Relaxed surfaces of MgGa2SnN4 (I-42m)

Miller indices refer to the conventional cell with roughly a = 4.7 Å, c = 9.4 Å. A slab's termination, or an adsorbate's site, needn't be the most stable one. Unless it was free, the lattice is the bulk crystal's, which may come from another functional.

A (112) slab (16 Ga, 8 Mg, 32 N and 8 Sn atoms), relaxed in r2SCAN with the first 24 atoms held:
64
Lattice="8.6977 0 0 1.2116 8.6129 0 0 0 25.0593" pbc="T T F"
Sn 3.743 0.697 10.562
Ga 0.633 1.774 10.562
Mg 6.22 2.85 10.562
Ga 3.11 3.927 10.562
Sn 8.698 5.003 10.562
Ga 5.588 6.08 10.562
Mg 2.477 7.157 10.562
Ga 8.065 8.233 10.562
N 0.597 1.815 12.53
N 3.074 3.968 12.53
N 5.552 6.122 12.53
N 8.028 8.275 12.53
N 3.793 0.64 12.622
N 6.27 2.793 12.621
N 8.747 4.946 12.622
N 2.527 7.099 12.621
Ga 5.615 1.045 13.247
Mg 2.504 2.122 13.247
Ga 8.092 3.199 13.247
Sn 4.982 4.275 13.247
Ga 1.872 5.352 13.247
Mg 7.459 6.429 13.247
Ga 4.349 7.505 13.247
Sn 1.239 8.582 13.247
N 1.266 8.551 7.336
N 5.505 1.086 7.41
N 2.594 2.007 7.38
N 8.067 3.313 7.41
N 5.005 4.248 7.435
N 7.561 6.323 7.38
Sn 7.419 1.471 7.791
Mg 1.26 3.406 7.82
Mg 6.361 7.839 7.82
Ga 4.357 2.478 7.869
Ga 6.848 4.644 7.869
Sn 3.735 5.709 7.853
Ga 1.679 0.557 7.975
Ga 9.123 7.028 7.975
N 1.828 0.37 9.947
N 9.288 6.854 9.947
N 7.526 1.348 9.991
N 4.305 2.554 9.975
N 1.309 3.539 9.962
N 6.781 4.706 9.975
N 3.76 5.681 9.989
N 6.223 7.81 9.962
N 5.581 1.02 15.261
N 8.122 3.228 15.261
N 1.841 5.333 15.279
N 4.371 7.533 15.279
N 5.031 4.218 15.378
N 2.542 2.091 15.453
N 7.485 6.387 15.453
N 1.298 8.513 15.457
Ga 1.971 0.308 15.625
Ga 9.33 6.704 15.625
Ga 4.409 2.42 15.735
Ga 6.899 4.584 15.735
Mg 7.462 1.421 15.784
Mg 3.729 5.716 15.772
Sn 1.226 3.579 16.419
Sn 6.195 7.897 16.419
N 5.449 2.878 18.036
N 6.3 3.618 18.036

A (112) slab (16 Ga, 8 Mg, 32 N and 8 Sn atoms), relaxed in r2SCAN with the first 24 atoms held:
64
Lattice="8.6977 0 0 1.2116 8.6129 0 0 0 25.0593" pbc="T T F"
Sn 3.743 0.697 10.562
Ga 0.633 1.774 10.562
Mg 6.22 2.85 10.562
Ga 3.11 3.927 10.562
Sn 8.698 5.003 10.562
Ga 5.588 6.08 10.562
Mg 2.477 7.157 10.562
Ga 8.065 8.233 10.562
N 0.597 1.815 12.53
N 3.074 3.968 12.53
N 5.552 6.122 12.53
N 8.028 8.275 12.53
N 3.793 0.64 12.622
N 6.27 2.793 12.621
N 8.747 4.946 12.622
N 2.527 7.099 12.621
Ga 5.615 1.045 13.247
Mg 2.504 2.122 13.247
Ga 8.092 3.199 13.247
Sn 4.982 4.275 13.247
Ga 1.872 5.352 13.247
Mg 7.459 6.429 13.247
Ga 4.349 7.505 13.247
Sn 1.239 8.582 13.247
N 1.264 8.552 7.327
N 5.505 1.086 7.398
N 2.591 2.009 7.38
N 8.067 3.313 7.398
N 5.008 4.245 7.445
N 7.558 6.327 7.38
Sn 7.418 1.472 7.789
Mg 1.257 3.409 7.821
Mg 6.359 7.843 7.821
Ga 4.356 2.474 7.87
Ga 6.853 4.644 7.87
Sn 3.735 5.71 7.85
Ga 1.675 0.558 7.974
Ga 9.123 7.032 7.974
N 1.829 0.369 9.942
N 9.289 6.853 9.942
N 7.525 1.349 9.985
N 4.304 2.553 9.969
N 1.308 3.539 9.957
N 6.782 4.706 9.969
N 3.761 5.68 9.983
N 6.223 7.811 9.957
N 5.581 1.021 15.252
N 8.121 3.228 15.252
N 1.84 5.336 15.273
N 4.369 7.534 15.273
N 5.025 4.225 15.357
N 2.547 2.093 15.455
N 7.482 6.382 15.455
N 1.298 8.513 15.45
Ga 1.973 0.313 15.622
Ga 9.325 6.702 15.622
Mg 7.46 1.424 15.785
Ga 4.421 2.427 15.771
Ga 6.89 4.574 15.771
Mg 3.728 5.717 15.769
Sn 1.223 3.579 16.41
Sn 6.195 7.9 16.41
N 5.443 2.877 17.937
N 6.302 3.624 17.937

A (102) slab (14 Ga, 7 Mg, 28 N and 7 Sn atoms), relaxed in r2SCAN:
56
Lattice="4.6419 0 0 0 13.165 0 0 0 24.3068" pbc="T T F"
N 3.591 1.591 7.13
N 3.639 8.193 7.203
Mg 4.536 9.973 7.249
N 3.417 11.593 7.231
N 3.474 5.001 7.257
Sn 4.52 3.297 7.373
Ga 4.454 6.586 7.503
Ga 4.407 13.102 7.464
Mg 2.327 1.647 8.812
N 1.226 6.538 8.799
Sn 2.353 8.295 8.782
Ga 2.34 11.536 8.796
N 1.176 13.134 8.814
N 1.215 3.374 8.924
Ga 2.333 4.954 8.88
N 1.169 9.965 8.877
Sn 0.017 0.017 10.538
Ga 0.015 3.306 10.539
N 3.527 4.918 10.453
Mg 0.031 6.647 10.525
N 3.481 8.318 10.547
Ga 0.008 9.909 10.48
N 3.49 11.492 10.46
N 3.493 1.733 10.554
N 1.196 3.28 12.093
Ga 2.35 8.289 12.139
N 1.177 9.856 12.074
N 1.177 0.107 12.233
Ga 2.35 1.674 12.168
Sn 2.356 4.982 12.153
N 1.196 6.684 12.214
Mg 2.335 11.564 12.153
Ga 0.008 0.054 13.827
N 3.481 1.645 13.759
Mg 0.031 3.317 13.782
Ga 0.015 6.657 13.768
N 3.493 8.23 13.753
Sn 0.017 9.946 13.769
N 3.49 11.636 13.846
N 3.527 5.045 13.854
Ga 2.333 5.009 15.427
N 1.215 6.589 15.383
N 1.169 13.163 15.43
Sn 2.353 1.668 15.525
N 1.226 3.425 15.508
Mg 2.327 8.316 15.495
N 1.176 9.994 15.493
Ga 2.34 11.592 15.511
Ga 4.454 3.377 16.804
Ga 4.407 10.026 16.843
Sn 4.52 6.666 16.934
N 3.474 4.962 17.05
N 3.639 1.77 17.103
N 3.417 11.535 17.076
Mg 4.536 13.156 17.057
N 3.591 8.372 17.176

A (112) slab (8 Ga, 4 Mg, 16 N and 4 Sn atoms), relaxed in r2SCAN with the first 16 atoms held:
32
Lattice="5.7058 0 0 0 6.5646 0 0 0 23.0917" pbc="T T F"
N 0.91 1.641 9.845
N 0.91 4.924 9.845
N 3.893 0 9.937
N 3.894 3.282 9.936
Mg 1.929 0 10.562
Ga 4.782 1.641 10.562
Sn 1.929 3.282 10.562
Ga 4.782 4.923 10.562
N 4.727 1.642 12.53
N 4.727 4.923 12.53
N 2.005 0 12.621
N 2.005 3.282 12.622
Sn 0.041 0 13.247
Ga 2.894 1.641 13.247
Mg 0.041 3.282 13.247
Ga 2.894 4.923 13.247
N 0.106 0 7.344
N 2.811 1.651 7.376
N 2.811 4.913 7.376
N 0.144 3.282 7.473
Mg 3.861 3.282 7.686
Sn 3.844 0 7.788
Ga 0.994 1.622 7.782
Ga 0.994 4.943 7.782
N 2.9 1.68 15.281
N 2.9 4.885 15.281
N 0.144 0 15.482
N 0.093 3.282 15.459
Ga 1.074 1.676 15.66
Ga 1.074 4.889 15.66
Mg 3.84 0 15.79
Sn 3.814 3.282 16.43

A (110) slab (8 Ga, 4 Mg, 16 N and 4 Sn atoms), relaxed in r2SCAN with the first 16 atoms held:
32
Lattice="5.7058 0 0 -1.9294 5.3697 0 0 0 25.8085" pbc="T T F"
Mg 0 0 10.442
N -0.076 2.059 10.442
Sn 1.888 2.685 10.442
N 1.813 4.745 10.442
Ga 2.853 0 12.083
N 2.908 1.968 12.084
Ga -0.965 2.685 12.083
N -0.91 4.652 12.083
Sn 0 0 13.725
N -0.075 2.06 13.725
Mg 1.888 2.685 13.725
N 1.812 4.744 13.725
Ga 2.853 0 15.366
N 2.908 1.968 15.365
Ga -0.965 2.685 15.366
N -0.91 4.652 15.366
N -0.054 2.088 7.173
Mg 1.803 2.745 7.228
N 1.793 4.714 7.173
Sn 5.525 0.127 7.313
N -0.896 4.643 8.745
N 2.911 1.966 8.778
Ga -0.964 2.685 8.776
Ga 0.924 5.369 8.776
N -0.052 2.03 16.996
Sn 1.888 2.685 17.038
N 1.849 4.732 16.996
Mg -1.921 5.364 17.112
Ga 2.672 0.077 18.418
Ga 4.607 2.829 18.418
N 2.962 1.93 18.646
N -0.86 4.618 18.731

A (111) slab (14 Ga, 7 Mg, 28 N and 7 Sn atoms), relaxed in r2SCAN with the first 20 atoms held:
56
Lattice="6.5646 0 0 -3.2823 9.8946 0 0 0 24.7444" pbc="T T F"
Ga 1.641 2.746 10.617
Ga 4.923 2.746 10.617
N -1.642 8.718 10.978
N 1.642 8.718 10.978
Mg 0 0 11.391
Sn 3.282 0 11.391
N 0 6.124 11.805
N 3.282 6.123 11.805
Ga -1.641 7.149 12.166
Ga 1.641 7.149 12.166
N 1.642 3.227 12.526
N 4.923 3.227 12.526
Sn 0 4.403 12.94
Mg 3.282 4.403 12.94
N 0 0.632 13.353
N 3.282 0.632 13.354
Ga 1.641 1.657 13.714
Ga 4.923 1.657 13.714
N -1.641 7.63 14.074
N 1.641 7.63 14.074
N 3.282 2.98 7.056
N 0 2.903 7.231
Mg 3.282 0.99 7.466
Ga 1.684 3.576 7.72
Ga 4.88 3.576 7.72
N 1.659 -0.001 8.02
N 4.906 -0.001 8.02
Sn 0 1.098 8.273
N 3.282 7.274 8.709
N 0 7.331 8.888
Ga -1.656 8.262 8.961
Ga 1.656 8.262 8.961
N 1.648 4.356 9.488
N 4.916 4.356 9.488
Mg 0 5.521 9.773
Sn 3.282 5.572 9.781
N 0 1.752 10.295
N 3.282 1.756 10.336
Mg 0 8.766 14.406
Sn 3.282 8.767 14.403
N 0 5.047 14.933
N 3.282 4.972 14.989
Ga -1.669 6.025 15.251
Ga 1.669 6.025 15.251
N 1.66 2.188 15.647
N 4.905 2.188 15.647
Mg 0 3.294 15.903
Ga 1.649 0.533 16.462
Ga 4.915 0.533 16.462
Sn 3.282 3.423 16.505
N 3.282 9.446 16.542
N 0 9.461 16.602
N -1.671 6.549 17.129
N 1.671 6.549 17.129
Mg 3.282 7.577 17.44
Sn 0 7.503 17.478

A (111) slab (14 Ga, 7 Mg, 28 N and 7 Sn atoms), relaxed in r2SCAN with the first 20 atoms held:
56
Lattice="6.5646 0 0 -3.2823 9.8946 0 0 0 24.7444" pbc="T T F"
Ga 1.641 2.746 10.617
Ga 4.923 2.746 10.617
N -1.642 8.718 10.978
N 1.642 8.718 10.978
Mg 0 0 11.391
Sn 3.282 0 11.391
N 0 6.124 11.805
N 3.282 6.123 11.805
Ga -1.641 7.149 12.166
Ga 1.641 7.149 12.166
N 1.642 3.227 12.526
N 4.923 3.227 12.526
Sn 0 4.403 12.94
Mg 3.282 4.403 12.94
N 0 0.632 13.353
N 3.282 0.632 13.354
Ga 1.641 1.657 13.714
Ga 4.923 1.657 13.714
N -1.641 7.63 14.074
N 1.641 7.63 14.074
N 3.282 3.02 7.148
N 0 2.929 7.216
Ga 1.657 3.628 7.716
Ga 4.908 3.628 7.716
Mg 3.282 1.125 7.981
N 1.659 0.016 8.072
N 4.906 0.016 8.072
Sn 0 1.1 8.244
N 3.282 7.269 8.719
N 0 7.328 8.887
Ga -1.657 8.258 8.964
Ga 1.657 8.258 8.964
N 1.641 4.364 9.501
N 4.923 4.364 9.501
Mg 0 5.534 9.787
Sn 3.282 5.57 9.788
N 3.282 1.738 10.262
N 0 1.757 10.285
Mg 0 8.763 14.421
Sn 3.282 8.766 14.409
N 0 5.043 14.927
N 3.282 4.973 14.984
Ga -1.666 6.026 15.256
Ga 1.666 6.026 15.256
N 1.66 2.187 15.644
N 4.905 2.187 15.644
Mg 0 3.294 15.907
Ga 1.652 0.53 16.463
Ga 4.913 0.53 16.463
Sn 3.282 3.425 16.499
N 3.282 9.447 16.541
N 0 9.458 16.594
N -1.667 6.552 17.122
N 1.667 6.552 17.122
Mg 3.282 7.571 17.444
Sn 0 7.507 17.524
